Relaxed structures: Pbam PbZrO3(001) on Pnma SrZrO3(010)

1 cell of PbZrO3(001) on 2 of SrZrO3(010), with [100] along [001]; the film is strained by −1.3% and −1.7% in the plane and +1.2% along its normal. The learned potential PET-MAD placed the film on the substrate, for up to three pairs of terminations. DFT then relaxed up to 6 Å on each side of the interface, with the rest of the substrate held and the rest of the film rigid, and the same atoms of each slab alone.

The interface (132 O, 24 Pb, 20 Sr and 44 Zr atoms), relaxed in r2SCAN+rVV10:
220
Lattice="5.782 0 0 0 11.6516 0 0 0 57.6" pbc="T T F"
O 4.189 1.306 6.91
O 4.484 4.22 6.905
O 4.189 7.132 6.91
O 4.484 10.046 6.905
Zr 5.714 0.023 7.183
Zr 2.957 2.938 7.183
Zr 5.714 5.849 7.183
Zr 2.957 8.763 7.183
O 1.35 1.535 7.405
O 1.542 4.449 7.407
O 1.35 7.361 7.405
O 1.542 10.275 7.407
Sr 2.829 0.134 9.026
Sr 0.061 3.045 9.025
Sr 2.829 5.96 9.026
Sr 0.061 8.871 9.025
O 3.302 2.832 9.136
O 5.373 5.742 9.136
O 3.302 8.658 9.136
O 5.373 11.568 9.136
O 1.225 1.672 10.863
O 1.665 4.585 10.864
O 1.225 7.497 10.863
O 1.665 10.411 10.864
Zr 2.884 2.901 11.194
Zr 0.005 5.813 11.195
Zr 2.884 8.727 11.194
Zr 0.005 11.639 11.195
O 4.118 1.238 11.493
O 4.555 4.151 11.493
O 4.118 7.064 11.493
O 4.555 9.977 11.493
O 0.42 0.107 13.231
Sr 5.746 2.735 13.231
O 2.47 3.02 13.231
Sr 2.927 5.648 13.231
O 0.42 5.933 13.231
Sr 5.746 8.561 13.231
O 2.47 8.846 13.231
Sr 2.927 11.474 13.231
O 4.118 1.238 14.969
O 4.555 4.151 14.969
O 4.118 7.064 14.969
O 4.555 9.977 14.969
Zr 0 0 15.282
Zr 2.891 2.913 15.282
Zr 0 5.826 15.282
Zr 2.891 8.739 15.282
O 1.227 1.675 15.595
O 1.664 4.588 15.595
O 1.227 7.5 15.595
O 1.664 10.413 15.595
Sr 2.855 0.178 17.333
O 3.312 2.806 17.333
Sr 0.036 3.091 17.333
O 5.361 5.718 17.333
Sr 2.855 6.004 17.333
O 3.312 8.631 17.333
Sr 0.036 8.917 17.333
O 5.361 11.544 17.333
O 1.227 1.675 19.07
O 1.664 4.588 19.07
O 1.227 7.5 19.07
O 1.664 10.413 19.07
Zr 0 0 19.383
Zr 2.891 2.913 19.383
Zr 0 5.826 19.383
Zr 2.891 8.739 19.383
O 4.118 1.238 19.696
O 4.555 4.151 19.696
O 4.118 7.064 19.696
O 4.555 9.977 19.696
O 0.424 0.096 21.428
Sr 5.744 2.732 21.439
O 2.465 3.039 21.429
Sr 2.923 5.647 21.426
O 0.426 5.924 21.431
Sr 5.748 8.561 21.435
O 2.467 8.859 21.428
Sr 2.922 11.469 21.429
O 4.123 1.244 23.147
O 4.117 7.062 23.146
O 4.557 4.152 23.215
O 4.556 9.973 23.198
Zr 2.88 2.907 23.472
Zr 0.009 5.833 23.475
Zr 2.885 8.731 23.474
Zr 0.005 11.648 23.475
O 1.222 1.675 23.749
O 1.661 4.588 23.806
O 1.219 7.513 23.753
O 1.667 10.415 23.797
Sr 2.865 0.18 25.529
O 3.248 2.747 25.521
Sr 0.013 3.059 25.513
O 5.41 5.843 25.536
Sr 2.885 5.993 25.538
O 3.262 8.561 25.527
Sr 0.03 8.903 25.537
O 5.385 11.62 25.529
O 1.648 10.375 27.174
O 1.652 4.58 27.278
O 1.284 1.624 27.357
O 1.186 7.511 27.446
O 4.645 4.048 27.527
Zr 5.77 0.008 27.576
Zr 2.886 2.949 27.562
Zr 5.766 5.84 27.574
Zr 2.904 8.793 27.567
O 4.623 9.897 27.674
O 4.011 6.982 27.814
O 4.142 1.23 27.867
Pb 5.521 2.988 29.546
Pb 0.104 8.844 29.643
O 3.086 3.236 29.665
O 5.553 5.478 29.674
Pb 3.063 5.868 29.675
O 2.554 9.016 29.653
O 0.348 11.312 29.652
Pb 2.811 11.602 29.767
O 1.683 1.246 31.527
O 4.514 1.592 31.464
O 4.128 7.117 31.469
O 1.245 7.417 31.554
Zr 5.764 0.036 31.739
Zr 2.845 2.905 31.747
Zr 2.885 8.705 31.745
O 4.314 10.206 31.718
Zr 0.028 5.825 31.751
O 1.405 4.331 31.936
O 4.317 4.36 32.153
O 1.432 10.183 32.153
O 0.113 0.36 33.813
O 3.001 2.53 33.813
Pb 5.531 2.938 33.814
Pb 3.113 5.785 33.813
O 5.639 6.182 33.813
O 2.75 8.359 33.813
Pb 0.221 8.757 33.812
Pb 2.64 11.604 33.813
O 4.316 4.362 35.475
O 1.429 10.181 35.474
O 1.423 4.35 35.703
O 4.32 10.186 35.707
Zr 2.845 2.901 35.882
Zr 0.015 5.813 35.883
Zr 2.907 8.728 35.882
Zr 5.737 11.639 35.882
O 1.625 1.294 36.156
O 4.516 1.594 36.156
O 4.13 7.124 36.154
O 1.238 7.417 36.155
Pb 2.681 0.026 37.961
Pb 5.572 2.865 37.96
O 3.159 3.262 37.961
O 5.483 5.455 37.96
Pb 3.07 5.85 37.959
Pb 0.182 8.691 37.961
O 2.591 9.085 37.962
O 0.268 11.28 37.961
O 1.627 1.293 39.769
O 4.516 1.595 39.766
O 4.126 7.119 39.768
O 1.234 7.422 39.771
Zr 2.846 2.901 40.039
Zr 0.015 5.812 40.039
Zr 2.907 8.728 40.038
Zr 5.737 11.64 40.04
O 1.424 4.352 40.215
O 4.323 10.183 40.22
O 4.317 4.36 40.449
O 1.432 10.183 40.448
O 0.113 0.36 42.109
O 3.001 2.53 42.109
Pb 5.531 2.938 42.11
Pb 3.113 5.785 42.108
O 5.639 6.182 42.109
O 2.75 8.359 42.108
Pb 0.221 8.757 42.107
Pb 2.64 11.604 42.108
O 4.316 4.362 43.771
O 1.429 10.181 43.769
O 1.423 4.35 43.999
O 4.32 10.186 44.003
Zr 2.845 2.901 44.177
Zr 0.015 5.813 44.178
Zr 2.907 8.728 44.178
Zr 5.737 11.639 44.178
O 4.13 7.124 44.449
O 1.625 1.294 44.451
O 4.516 1.594 44.451
O 1.238 7.417 44.451
Pb 2.704 0.049 46.247
Pb 5.595 2.845 46.246
O 5.478 5.346 46.226
Pb 3.052 5.859 46.243
Pb 0.165 8.689 46.245
O 2.586 9.194 46.228
O 3.147 3.139 46.312
O 0.259 11.399 46.312
O 1.409 7.195 47.735
O 4.299 7.342 47.732
O 1.849 1.076 48.264
O 4.739 1.811 48.263
Zr 0 5.836 48.257
Zr 2.892 8.704 48.258
Zr 2.807 2.983 48.389
Zr 5.699 11.559 48.39
O 1.126 4.123 48.531
O 4.022 10.415 48.535
O 3.992 4.705 48.783
O 1.102 9.834 48.779
O 5.583 6.587 50.209
O 2.69 7.956 50.211
Pb 2.533 0.244 50.363
O 0.197 0.456 50.375
O 3.086 2.433 50.374
Pb 5.423 2.646 50.361
Pb 3.496 5.914 50.704
Pb 0.603 8.631 50.703

The strained slab of Pbam PbZrO3(001) alone (72 O, 24 Pb and 24 Zr atoms), relaxed in r2SCAN+rVV10:
120
Lattice="5.782 0 0 0 11.6516 0 0 0 38.4" pbc="T T F"
O 4.323 4.355 7.426
O 1.431 10.183 7.427
O 1.432 4.359 7.759
O 4.323 10.181 7.758
Zr 2.924 3.012 7.977
Zr 5.719 5.702 7.975
Zr 2.828 8.837 7.975
Zr 0.033 11.528 7.977
O 1.551 1.405 8.161
O 4.442 1.483 8.162
O 4.199 7.229 8.158
O 1.308 7.31 8.158
Pb 2.833 0.144 9.809
Pb 5.723 2.745 9.81
Pb 2.919 5.97 9.807
Pb 0.029 8.571 9.808
O 3.094 3.285 9.923
O 5.549 5.434 9.922
O 2.658 9.104 9.921
O 0.202 11.255 9.923
O 1.591 1.331 11.668
O 4.482 1.557 11.669
O 4.16 7.156 11.672
O 1.269 7.383 11.674
Zr 2.856 2.91 12.008
Zr 0.004 5.804 12.007
Zr 2.896 8.736 12.007
Zr 5.748 11.631 12.008
O 1.425 4.353 12.218
O 4.323 10.182 12.218
O 4.317 4.36 12.406
O 1.432 10.183 12.406
O 0.114 0.36 14.066
O 3.001 2.529 14.066
Pb 5.532 2.938 14.067
Pb 3.113 5.784 14.066
O 5.639 6.181 14.066
O 2.751 8.359 14.066
Pb 0.222 8.757 14.065
Pb 2.64 11.604 14.066
O 4.316 4.361 15.729
O 1.429 10.181 15.727
O 1.423 4.35 15.956
O 4.321 10.185 15.96
Zr 2.846 2.901 16.135
Zr 0.015 5.813 16.136
Zr 2.907 8.727 16.136
Zr 5.738 11.639 16.135
O 1.625 1.294 16.409
O 4.516 1.594 16.409
O 4.13 7.123 16.407
O 1.239 7.416 16.409
Pb 2.681 0.025 18.215
Pb 5.572 2.864 18.213
O 3.16 3.261 18.214
O 5.483 5.455 18.213
Pb 3.07 5.85 18.212
Pb 0.183 8.691 18.214
O 2.592 9.084 18.215
O 0.268 11.279 18.215
O 1.627 1.292 20.022
O 4.517 1.594 20.019
O 4.126 7.119 20.021
O 1.234 7.421 20.024
Zr 2.847 2.901 20.293
Zr 0.015 5.812 20.292
Zr 2.907 8.727 20.291
Zr 5.737 11.639 20.293
O 1.425 4.351 20.468
O 4.323 10.182 20.473
O 4.317 4.36 20.702
O 1.432 10.183 20.701
O 0.114 0.36 22.362
O 3.001 2.529 22.362
Pb 5.532 2.938 22.363
Pb 3.113 5.784 22.361
O 5.639 6.181 22.362
O 2.751 8.359 22.362
Pb 0.222 8.757 22.36
Pb 2.64 11.604 22.361
O 4.316 4.361 24.024
O 1.429 10.181 24.023
O 1.423 4.35 24.252
O 4.321 10.185 24.256
Zr 2.846 2.901 24.43
Zr 0.015 5.813 24.432
Zr 2.907 8.727 24.431
Zr 5.738 11.639 24.431
O 1.625 1.294 24.704
O 4.516 1.594 24.704
O 4.13 7.123 24.702
O 1.239 7.416 24.704
Pb 2.705 0.048 26.5
Pb 5.595 2.844 26.499
O 5.478 5.345 26.48
Pb 3.052 5.858 26.497
Pb 0.165 8.688 26.498
O 2.586 9.194 26.481
O 3.147 3.138 26.565
O 0.259 11.398 26.566
O 1.409 7.194 27.988
O 4.299 7.342 27.985
O 1.849 1.075 28.517
O 4.739 1.81 28.516
Zr 0 5.835 28.51
Zr 2.893 8.704 28.511
Zr 2.807 2.983 28.642
Zr 5.699 11.559 28.643
O 1.126 4.122 28.785
O 4.022 10.414 28.789
O 3.992 4.704 29.036
O 1.102 9.833 29.032
O 5.584 6.587 30.462
O 2.69 7.956 30.464
Pb 2.533 0.244 30.617
O 0.197 0.456 30.628
O 3.086 2.433 30.627
Pb 5.424 2.646 30.614
Pb 3.496 5.913 30.957
Pb 0.603 8.631 30.956

The interface (132 O, 24 Pb, 20 Sr and 44 Zr atoms), relaxed in r2SCAN+rVV10:
220
Lattice="5.782 0 0 0 11.6516 0 0 0 57.6" pbc="T T F"
O 4.189 1.306 7.012
O 4.484 4.22 7.006
O 4.189 7.132 7.012
O 4.484 10.046 7.006
Zr 5.714 0.023 7.284
Zr 2.957 2.938 7.284
Zr 5.714 5.849 7.284
Zr 2.957 8.763 7.284
O 1.35 1.535 7.507
O 1.542 4.449 7.509
O 1.35 7.361 7.507
O 1.542 10.275 7.509
Sr 2.829 0.134 9.127
Sr 0.061 3.045 9.126
Sr 2.829 5.96 9.127
Sr 0.061 8.871 9.126
O 3.302 2.832 9.238
O 5.373 5.742 9.237
O 3.302 8.658 9.238
O 5.373 11.568 9.237
O 1.225 1.672 10.964
O 1.665 4.585 10.965
O 1.225 7.497 10.964
O 1.665 10.411 10.965
Zr 2.884 2.901 11.296
Zr 0.005 5.813 11.296
Zr 2.884 8.727 11.296
Zr 0.005 11.639 11.296
O 4.118 1.238 11.595
O 4.555 4.151 11.595
O 4.118 7.064 11.595
O 4.555 9.977 11.595
O 0.42 0.107 13.332
Sr 5.746 2.735 13.332
O 2.47 3.02 13.332
Sr 2.927 5.648 13.332
O 0.42 5.933 13.332
Sr 5.746 8.561 13.332
O 2.47 8.846 13.332
Sr 2.927 11.474 13.332
O 4.118 1.238 15.07
O 4.555 4.151 15.07
O 4.118 7.064 15.07
O 4.555 9.977 15.07
Zr 0 0 15.383
Zr 2.891 2.913 15.383
Zr 0 5.826 15.383
Zr 2.891 8.739 15.383
O 1.227 1.675 15.696
O 1.664 4.588 15.696
O 1.227 7.5 15.696
O 1.664 10.413 15.696
Sr 2.855 0.178 17.434
O 3.312 2.806 17.434
Sr 0.036 3.091 17.434
O 5.361 5.718 17.434
Sr 2.855 6.004 17.434
O 3.312 8.631 17.434
Sr 0.036 8.917 17.434
O 5.361 11.544 17.434
O 1.227 1.675 19.172
O 1.664 4.588 19.172
O 1.227 7.5 19.172
O 1.664 10.413 19.172
Zr 0 0 19.485
Zr 2.891 2.913 19.485
Zr 0 5.826 19.485
Zr 2.891 8.739 19.485
O 4.118 1.238 19.798
O 4.555 4.151 19.798
O 4.118 7.064 19.798
O 4.555 9.977 19.798
O 0.425 0.12 21.53
Sr 5.751 2.731 21.529
O 2.465 3.011 21.531
Sr 2.927 5.645 21.536
O 0.426 5.946 21.53
Sr 5.748 8.556 21.527
O 2.464 8.841 21.53
Sr 2.925 11.475 21.536
O 4.551 4.155 23.244
O 4.556 9.975 23.247
O 4.116 1.235 23.304
O 4.119 7.065 23.297
Zr 2.885 2.916 23.579
Zr 0.006 5.819 23.573
Zr 2.885 8.742 23.572
Zr 0.005 11.646 23.577
O 1.226 1.676 23.902
O 1.667 4.591 23.864
O 1.23 7.498 23.897
O 1.672 10.418 23.865
Sr 2.853 0.179 25.635
O 3.291 2.888 25.63
Sr 0.017 3.089 25.64
O 5.396 5.669 25.624
Sr 2.87 5.994 25.623
O 3.276 8.701 25.633
Sr 0.023 8.918 25.62
O 5.417 11.473 25.624
O 1.251 1.63 27.289
O 1.219 7.507 27.343
O 1.635 4.559 27.457
O 1.704 10.418 27.572
Zr 5.743 0.04 27.677
O 4.039 1.146 27.738
Zr 2.882 2.92 27.675
Zr 0.015 5.876 27.659
O 4.011 6.939 27.738
Zr 2.951 8.763 27.678
O 4.66 9.881 27.915
O 4.581 4.102 27.975
Pb 2.739 0.107 29.71
O 0.27 0.281 29.747
Pb 3.076 5.932 29.71
O 2.756 2.561 29.755
Pb 5.665 2.974 29.834
O 0.051 6.107 29.754
O 2.687 8.385 29.755
Pb 0.177 8.723 29.804
O 4.355 4.316 31.394
O 1.438 10.141 31.5
O 4.384 10.137 31.643
O 1.4 4.303 31.737
Zr 2.875 2.915 31.827
Zr 0.024 5.799 31.831
Zr 2.907 8.756 31.837
Zr 0.014 11.617 31.823
O 4.546 1.58 32.006
O 4.106 7.074 31.987
O 1.675 1.271 32.132
O 1.252 7.393 32.133
Pb 2.701 0.022 33.906
Pb 5.592 2.861 33.904
O 3.18 3.258 33.905
O 5.503 5.452 33.904
Pb 3.09 5.847 33.904
Pb 0.203 8.688 33.905
O 2.612 9.081 33.906
O 0.288 11.276 33.906
O 1.647 1.289 35.713
O 4.537 1.591 35.71
O 4.146 7.115 35.712
O 1.254 7.418 35.715
Zr 2.867 2.898 35.984
Zr 0.035 5.809 35.983
Zr 2.927 8.724 35.983
Zr 5.757 11.636 35.984
O 1.445 4.348 36.159
O 4.343 10.179 36.164
O 4.337 4.357 36.393
O 1.452 10.18 36.392
O 0.134 0.357 38.053
O 3.022 2.526 38.053
Pb 5.552 2.935 38.054
Pb 3.133 5.781 38.052
O 5.659 6.178 38.053
O 2.771 8.356 38.053
Pb 0.242 8.754 38.051
Pb 2.66 11.601 38.052
O 4.337 4.358 39.715
O 1.449 10.177 39.714
O 1.443 4.346 39.943
O 4.341 10.182 39.947
Zr 2.866 2.898 40.121
Zr 0.036 5.81 40.123
Zr 2.927 8.724 40.122
Zr 5.758 11.636 40.122
O 1.645 1.29 40.396
O 4.536 1.591 40.395
O 4.15 7.12 40.393
O 1.259 7.413 40.395
Pb 2.701 0.022 42.201
Pb 5.592 2.861 42.2
O 3.18 3.258 42.2
O 5.503 5.452 42.2
Pb 3.09 5.847 42.199
Pb 0.203 8.688 42.201
O 2.612 9.081 42.202
O 0.288 11.276 42.201
O 1.647 1.289 44.009
O 4.537 1.591 44.005
O 4.146 7.115 44.008
O 1.254 7.418 44.011
Zr 2.867 2.898 44.279
Zr 0.035 5.809 44.279
Zr 2.927 8.724 44.278
Zr 5.757 11.636 44.279
O 1.445 4.348 44.455
O 4.343 10.179 44.46
O 4.337 4.357 44.688
O 1.452 10.18 44.688
O 0.114 0.37 46.348
O 2.998 2.51 46.348
Pb 5.556 2.945 46.34
Pb 3.123 5.773 46.331
O 5.683 6.192 46.349
O 2.801 8.339 46.348
Pb 0.229 8.77 46.33
Pb 2.664 11.596 46.337
O 4.332 4.358 47.857
O 1.447 10.174 47.856
O 1.436 4.338 48.343
O 4.345 10.178 48.343
Zr 2.893 2.89 48.424
Zr 0.003 5.816 48.424
Zr 2.896 8.718 48.423
Zr 0.005 11.643 48.425
O 1.834 1.146 48.736
O 4.723 1.731 48.733
O 3.97 6.985 48.739
O 1.081 7.544 48.741
O 3.277 3.427 50.412
O 5.404 5.277 50.412
O 2.513 9.263 50.412
O 0.379 11.107 50.415
Pb 5.468 2.998 50.589
Pb 3.215 5.709 50.59
Pb 0.323 8.824 50.584
Pb 2.568 11.539 50.602

The strained slab of Pbam PbZrO3(001) alone (72 O, 24 Pb and 24 Zr atoms), relaxed in r2SCAN+rVV10:
120
Lattice="5.782 0 0 0 11.6516 0 0 0 38.4" pbc="T T F"
O 4.414 1.522 7.54
O 1.366 7.359 7.55
O 1.537 1.299 7.807
O 4.242 7.113 7.822
Zr 5.695 0.074 8.044
Zr 2.89 2.764 8.044
Zr 0.097 5.894 8.043
Zr 2.9 8.598 8.045
O 1.538 4.362 8.073
O 4.269 10.175 8.079
O 4.417 4.313 8.325
O 1.383 10.146 8.328
Pb 3.047 5.655 9.814
Pb 2.743 11.478 9.845
Pb 5.665 3.043 9.93
Pb 0.121 8.867 9.909
O 5.664 0.328 9.995
O 3.015 2.511 9.996
O 0.132 6.146 9.993
O 2.778 8.342 9.996
O 4.378 4.331 11.591
O 1.405 10.152 11.59
O 1.469 4.342 11.904
O 4.306 10.182 11.897
Zr 2.891 2.883 12.083
Zr 0.031 5.808 12.085
Zr 2.897 8.705 12.083
Zr 5.757 11.632 12.086
O 1.633 1.291 12.329
O 4.166 7.127 12.335
O 4.525 1.57 12.412
O 1.273 7.388 12.418
Pb 2.7 0.022 14.141
Pb 5.591 2.861 14.139
O 3.179 3.258 14.14
O 5.502 5.451 14.139
Pb 3.089 5.846 14.139
Pb 0.202 8.687 14.14
O 2.611 9.081 14.141
O 0.287 11.276 14.141
O 1.646 1.289 15.948
O 4.536 1.591 15.945
O 4.146 7.115 15.947
O 1.253 7.418 15.95
Zr 2.866 2.897 16.219
Zr 0.034 5.809 16.218
Zr 2.927 8.724 16.218
Zr 5.756 11.636 16.219
O 1.444 4.348 16.394
O 4.343 10.179 16.399
O 4.336 4.356 16.628
O 1.451 10.179 16.627
O 0.133 0.356 18.288
O 3.021 2.526 18.288
Pb 5.551 2.934 18.289
Pb 3.132 5.781 18.288
O 5.658 6.178 18.288
O 2.77 8.355 18.288
Pb 0.241 8.753 18.287
Pb 2.659 11.601 18.288
O 1.448 10.177 19.949
O 4.336 4.357 19.95
O 1.442 4.346 20.178
O 4.34 10.182 20.182
Zr 2.865 2.897 20.357
Zr 0.035 5.809 20.358
Zr 2.926 8.724 20.357
Zr 5.757 11.635 20.357
O 1.645 1.29 20.631
O 4.535 1.59 20.63
O 4.15 7.12 20.629
O 1.258 7.413 20.63
Pb 2.7 0.022 22.436
Pb 5.591 2.861 22.435
O 3.179 3.258 22.436
O 5.502 5.451 22.435
Pb 3.089 5.846 22.434
Pb 0.202 8.687 22.436
O 2.611 9.081 22.437
O 0.287 11.276 22.436
O 1.646 1.289 24.244
O 4.536 1.591 24.241
O 4.146 7.115 24.243
O 1.253 7.418 24.246
Zr 2.866 2.897 24.514
Zr 0.034 5.809 24.514
Zr 2.927 8.724 24.513
Zr 5.756 11.636 24.515
O 1.444 4.348 24.69
O 4.343 10.179 24.695
O 4.336 4.356 24.923
O 1.451 10.179 24.923
O 0.113 0.37 26.584
O 2.997 2.51 26.583
Pb 5.556 2.945 26.575
Pb 3.122 5.773 26.566
O 5.682 6.191 26.584
O 2.8 8.339 26.583
Pb 0.228 8.77 26.565
Pb 2.663 11.595 26.572
O 4.331 4.357 28.092
O 1.446 10.174 28.091
O 1.435 4.338 28.578
O 4.344 10.177 28.578
Zr 2.892 2.89 28.659
Zr 0.002 5.816 28.66
Zr 2.895 8.718 28.658
Zr 0.004 11.642 28.66
O 1.833 1.146 28.971
O 4.722 1.73 28.968
O 3.969 6.985 28.974
O 1.081 7.543 28.976
O 3.276 3.426 30.647
O 5.403 5.277 30.648
O 2.513 9.263 30.647
O 0.378 11.106 30.65
Pb 5.468 2.998 30.824
Pb 3.214 5.709 30.825
Pb 0.322 8.824 30.819
Pb 2.567 11.538 30.837

The interface (132 O, 24 Pb, 20 Sr and 44 Zr atoms), relaxed in r2SCAN+rVV10:
220
Lattice="5.782 0 0 0 11.6516 0 0 0 57.6" pbc="T T F"
O 3.272 2.736 6.864
O 5.402 5.648 6.863
O 3.272 8.562 6.864
O 5.402 11.474 6.863
Sr 3.007 0.238 7.008
Sr 5.671 3.154 7.013
Sr 3.007 6.064 7.008
Sr 5.671 8.98 7.013
O 1.163 1.737 8.611
O 1.73 4.651 8.609
O 1.163 7.563 8.611
O 1.73 10.476 8.609
Zr 0.014 0.02 8.864
Zr 2.879 2.931 8.864
Zr 0.014 5.846 8.864
Zr 2.879 8.757 8.864
O 4.058 1.171 9.165
O 4.616 4.085 9.166
O 4.058 6.997 9.165
O 4.616 9.91 9.166
O 0.414 0.118 10.961
Sr 5.761 2.729 10.975
O 2.478 3.032 10.961
Sr 2.914 5.641 10.974
O 0.414 5.944 10.961
Sr 5.761 8.555 10.975
O 2.478 8.858 10.961
Sr 2.914 11.466 10.974
O 4.118 1.238 12.686
O 4.555 4.151 12.686
O 4.118 7.064 12.686
O 4.555 9.977 12.686
Zr 0 0 12.999
Zr 2.891 2.913 12.999
Zr 0 5.826 12.999
Zr 2.891 8.739 12.999
O 1.227 1.675 13.312
O 1.664 4.588 13.312
O 1.227 7.5 13.312
O 1.664 10.413 13.312
Sr 2.855 0.178 15.05
O 3.312 2.806 15.05
Sr 0.036 3.091 15.05
O 5.361 5.718 15.05
Sr 2.855 6.004 15.05
O 3.312 8.631 15.05
Sr 0.036 8.917 15.05
O 5.361 11.544 15.05
O 1.227 1.675 16.788
O 1.664 4.588 16.788
O 1.227 7.5 16.788
O 1.664 10.413 16.788
Zr 0 0 17.1
Zr 2.891 2.913 17.1
Zr 0 5.826 17.1
Zr 2.891 8.739 17.1
O 4.118 1.238 17.413
O 4.555 4.151 17.413
O 4.118 7.064 17.413
O 4.555 9.977 17.413
O 0.42 0.107 19.151
Sr 5.746 2.735 19.151
O 2.47 3.02 19.151
Sr 2.927 5.648 19.151
O 0.42 5.933 19.151
Sr 5.746 8.561 19.151
O 2.47 8.846 19.151
Sr 2.927 11.474 19.151
O 4.583 4.134 20.895
O 4.582 9.961 20.89
O 4.12 1.232 20.962
O 4.122 7.06 20.96
Zr 2.877 2.905 21.197
Zr 0.029 5.799 21.198
Zr 2.879 8.73 21.197
Zr 0.029 11.624 21.197
O 1.726 4.646 21.394
O 1.726 10.472 21.39
O 1.218 1.692 21.56
O 1.221 7.518 21.562
O 3.21 3.064 23.235
O 5.46 5.618 23.25
O 3.216 8.9 23.236
O 5.459 11.435 23.247
Sr 2.934 0.011 23.262
Sr 5.751 3.031 23.283
Sr 2.928 5.838 23.277
Sr 5.755 8.848 23.286
O 1.47 4.391 24.896
O 1.473 10.223 24.891
O 4.403 1.505 25.03
O 4.402 7.338 25.039
Zr 0 0.024 25.293
Zr 2.924 2.951 25.285
Zr 5.777 5.85 25.3
Zr 2.924 8.783 25.287
O 1.503 1.447 25.597
O 1.507 7.275 25.573
O 4.353 4.401 25.712
O 4.355 10.234 25.73
O 2.922 2.913 27.431
O 2.872 8.792 27.437
O 0.083 5.794 27.497
O 0.083 11.621 27.495
Zr 1.514 7.291 27.843
Zr 1.486 1.486 27.851
Zr 4.411 4.327 27.854
Zr 4.422 10.171 27.857
O 0.042 2.879 28.083
O 5.724 8.619 28.075
O 2.974 5.842 28.181
O 2.943 11.639 28.286
Pb 4.356 7.346 29.787
O 1.785 1.845 29.923
O 4.08 4.001 29.921
Pb 1.641 4.358 29.907
O 1.748 7.585 29.904
O 4.097 9.771 29.935
Pb 1.751 10.21 29.918
Pb 4.189 1.505 29.98
O 5.705 5.923 31.568
O 2.853 11.548 31.621
O 5.755 0.079 31.804
O 2.767 5.625 31.89
Zr 1.496 1.439 32.003
Zr 4.412 4.399 31.982
Zr 1.498 7.247 31.968
Zr 4.415 10.187 32.008
O 3.242 2.663 32.249
O 0.321 3.116 32.152
O 5.734 8.665 32.234
O 2.833 8.774 32.328
O 1.804 1.083 34.059
Pb 4.217 1.481 34.059
Pb 1.327 4.32 34.057
O 4.696 4.717 34.058
O 1.237 6.91 34.058
Pb 4.607 7.305 34.057
Pb 1.719 10.146 34.058
O 4.128 10.54 34.059
O 3.164 2.748 35.866
O 0.271 3.05 35.863
O 5.663 8.574 35.865
O 2.771 8.877 35.868
Zr 1.491 1.443 36.137
Zr 4.383 4.357 36.137
Zr 1.551 7.268 36.136
Zr 4.444 10.183 36.136
O 2.961 5.807 36.312
O 0.078 11.638 36.317
O 0.071 5.816 36.546
O 2.968 11.639 36.545
Pb 4.177 1.408 38.206
O 1.65 1.815 38.206
O 4.538 3.985 38.206
Pb 1.286 4.394 38.207
Pb 4.65 7.24 38.206
O 1.393 7.637 38.206
O 4.287 9.815 38.206
Pb 1.758 10.213 38.205
O 0.071 5.817 39.868
O 2.966 11.636 39.867
O 2.96 5.805 40.096
O 0.075 11.641 40.1
Zr 1.492 1.443 40.275
Zr 4.382 4.356 40.275
Zr 1.552 7.269 40.276
Zr 4.443 10.183 40.275
O 3.162 2.749 40.549
O 0.271 3.049 40.548
O 5.667 8.579 40.547
O 2.775 8.872 40.548
O 1.804 1.083 42.354
Pb 4.217 1.481 42.354
Pb 1.327 4.32 42.353
O 4.696 4.717 42.354
O 1.237 6.91 42.353
Pb 4.607 7.305 42.352
Pb 1.719 10.146 42.354
O 4.128 10.54 42.355
O 3.164 2.748 44.162
O 0.271 3.05 44.158
O 5.663 8.574 44.161
O 2.771 8.877 44.164
Zr 1.491 1.443 44.433
Zr 4.383 4.357 44.432
Zr 1.551 7.268 44.432
Zr 4.444 10.183 44.431
O 2.961 5.807 44.608
O 0.078 11.638 44.613
O 0.071 5.816 44.841
O 2.968 11.639 44.841
Pb 4.181 1.403 46.49
O 1.63 1.829 46.502
O 4.514 3.969 46.501
Pb 1.291 4.404 46.493
Pb 4.639 7.232 46.484
O 1.417 7.651 46.502
O 4.317 9.798 46.501
Pb 1.746 10.229 46.483
O 0.066 5.816 48.01
O 2.963 11.633 48.009
O 2.952 5.797 48.496
O 0.079 11.636 48.496
Zr 1.521 1.45 48.578
Zr 4.409 4.349 48.577
Zr 1.519 7.275 48.578
Zr 4.413 10.177 48.576
O 3.35 2.605 48.889
O 0.457 3.189 48.886
O 5.486 8.444 48.892
O 2.598 9.003 48.894
O 1.895 0.914 50.568
O 4.793 4.886 50.565
O 1.138 6.736 50.566
O 4.03 10.722 50.565
Pb 1.203 4.457 50.742
Pb 4.731 7.168 50.743
Pb 1.839 10.283 50.737
Pb 4.084 1.346 50.755
